Relaxed crystal structures

TmCrTeO6 (P-31c), relaxed in r2SCAN+U:
{"group": "P-31c", "cell": {"a": 5.101, "c": 9.531}, "sites": [["Tm", "2b", 0, 0, 0], ["Cr", "2c", "1/3", "2/3", 0.25], ["Te", "2d", "2/3", "1/3", 0.25], ["O", "12i", 0.009, 0.362, 0.6384]]}

SrCrTeO6 (Cc), relaxed in r2SCAN+U:
{"group": "Cc", "cell": {"a": 5.077, "b": 8.944, "c": 10.784, "beta": 90.8}, "sites": [["Sr", "4a", 0, 0.0031, 0], ["Cr", "4a", 0.0055, 0.3381, 0.7497], ["Te", "4a", 0.4962, 0.1661, 0.7503], ["O", "4a", 0.1088, 0.495, 0.6498], ["O", "4a", 0.1851, 0.193, 0.1511], ["O", "4a", 0.1866, 0.1887, 0.6492], ["O", "4a", 0.2965, 0.308, 0.851], ["O", "4a", 0.3071, 0.3081, 0.3496], ["O", "4a", 0.3772, 0.003, 0.8505]]}

CrNbVO6 (P42nm), relaxed in r2SCAN+U:
{"group": "P4_2nm", "cell": {"a": 4.583, "c": 8.993}, "sites": [["Nb", "2a", 0, 0, 0.004], ["Cr", "2a", 0, 0, 0.3403], ["V", "2a", 0, 0, 0.6719], ["O", "4c", 0.3073, 0.3073, 0.0098], ["O", "4c", 0.3028, 0.3028, 0.3415], ["O", "4c", 0.2947, 0.2947, 0.6742]]}

CrNbVO6 (P-421m), relaxed in r2SCAN+U:
{"group": "P-42_1m", "cell": {"a": 4.585, "c": 9.004}, "sites": [["Nb", "2c", 0, 0.5, 0.7438], ["V", "2c", 0, 0.5, 0.0847], ["Cr", "2c", 0, 0.5, 0.415], ["O", "4e", 0.3077, 0.8077, 0.7547], ["O", "4e", 0.295, 0.795, 0.0806], ["O", "4e", 0.3023, 0.8023, 0.4134]]}

BaCrTeO6 (Cc), relaxed in r2SCAN+U:
{"group": "Cc", "cell": {"a": 5.103, "b": 9.017, "c": 11.557, "beta": 90.99}, "sites": [["Ba", "4a", 0, 0.0029, 0], ["Cr", "4a", 0.0042, 0.3394, 0.7496], ["Te", "4a", 0.4963, 0.1669, 0.7503], ["O", "4a", 0.1017, 0.4964, 0.6558], ["O", "4a", 0.1911, 0.1973, 0.1563], ["O", "4a", 0.1901, 0.1935, 0.6548], ["O", "4a", 0.292, 0.3039, 0.8452], ["O", "4a", 0.3026, 0.3026, 0.3448], ["O", "4a", 0.384, 0.0034, 0.8443]]}

BaCrTeO6 (P21), relaxed in r2SCAN+U:
{"group": "P2_1", "cell": {"a": 5.627, "b": 6.39, "c": 8.67, "beta": 98.26}, "sites": [["Ba", "2a", 0.7275, 0, 0.0164], ["Te", "2a", 0.8553, 0.4619, 0.2861], ["Cr", "2a", 0.2389, 0.0323, 0.3195], ["O", "2a", 0.8749, 0.6219, 0.1105], ["O", "2a", 0.5959, 0.3077, 0.1965], ["O", "2a", 0.0959, 0.2585, 0.2233], ["O", "2a", 0.3641, 0.8885, 0.1976], ["O", "2a", 0.4138, 0.0907, 0.4753], ["O", "2a", 0.0157, 0.9064, 0.3711]]}

CrNbVO6 (Cmmm), relaxed in r2SCAN+U:
{"group": "Cmmm", "cell": {"a": 6.456, "b": 6.509, "c": 8.996}, "sites": [["Nb", "2a", 0, 0, 0], ["Nb", "2c", 0.5, 0, 0.5], ["V", "4k", 0, 0, 0.3309], ["Cr", "4l", 0, 0.5, 0.1656], ["O", "4g", 0.3057, 0, 0], ["O", "8o", 0.2955, 0, 0.3363], ["O", "4j", 0, 0.1936, 0.5], ["O", "8n", 0, 0.1962, 0.1695]]}

CrNbVO6 (Pna21), relaxed in r2SCAN+U:
{"group": "Pna2_1", "cell": {"a": 4.956, "b": 5.517, "c": 13.638}, "sites": [["Nb", "4a", 0.2557, 0.9334, 0], ["V", "4a", 0.2463, 0.9061, 0.3224], ["Cr", "4a", 0.2349, 0.9048, 0.6708], ["O", "4a", 0.4325, 0.1382, 0.0928], ["O", "4a", 0.0705, 0.1396, 0.9094], ["O", "4a", 0.4198, 0.133, 0.4231], ["O", "4a", 0.1057, 0.1303, 0.2464], ["O", "4a", 0.4076, 0.1395, 0.7583], ["O", "4a", 0.0714, 0.1371, 0.5771]]}
